Relaxed surfaces of Sr3Pd2Zn2P4 (P-3m1)

Miller indices refer to the conventional cell with roughly a = 4.1 Å, c = 16.1 Å. A slab's termination, or an adsorbate's site, needn't be the most stable one. Unless it was free, the lattice is the bulk crystal's, which may come from another functional.

A (0001) slab (4 P, 2 Pd, 3 Sr and 2 Zn atoms), relaxed in RPBE:
11
Lattice="4.1793 0 0 -2.0897 3.6194 0 0 0 29.8477" pbc="T T F"
Zn 0 2.413 7.895
P 2.09 1.206 8.261
Sr 0 0 10.377
P 0 2.413 12.628
Pd 2.09 1.206 12.665
Sr 0 0 14.924
P 2.09 1.206 17.22
Pd 0 2.413 17.183
Sr 0 0 19.471
P 0 2.413 21.587
Zn 2.09 1.206 21.952

A (0001) slab with H added as an adsorbate (1 H, 12 P, 6 Pd, 9 Sr and 6 Zn atoms), relaxed in RPBE with the first 24 atoms held:
34
Lattice="0 7.2388 0 -6.269 3.6194 0 0 0 29.8477" pbc="T T F"
Zn -4.179 2.413 6.645
Zn 0 2.413 6.645
Zn -2.09 6.032 6.645
P -2.09 1.206 7.011
P -4.179 4.826 7.011
P 0 4.826 7.011
Sr 0 0 9.127
Sr -2.09 3.619 9.127
Sr -4.179 7.239 9.127
Pd -2.09 1.206 11.415
P -4.179 2.413 11.378
P 0 2.413 11.378
Pd -4.179 4.826 11.415
Pd 0 4.826 11.415
P -2.09 6.032 11.378
Sr 0 0 13.674
Sr -2.09 3.619 13.674
Sr -4.179 7.239 13.674
Pd -4.179 2.413 15.933
Pd 0 2.413 15.933
Pd -2.09 6.032 15.933
P -2.09 1.206 15.97
P -4.179 4.826 15.97
P 0 4.826 15.97
Sr -2.128 3.64 18.022
Sr 0 7.196 18.022
Sr -4.141 7.26 18.022
P -4.18 2.413 20.319
P -2.089 6.032 20.319
P 0 2.41 20.588
Zn -4.082 4.768 20.632
Zn 0 4.935 20.631
Zn -2.187 8.388 20.632
H 0 2.405 22.022
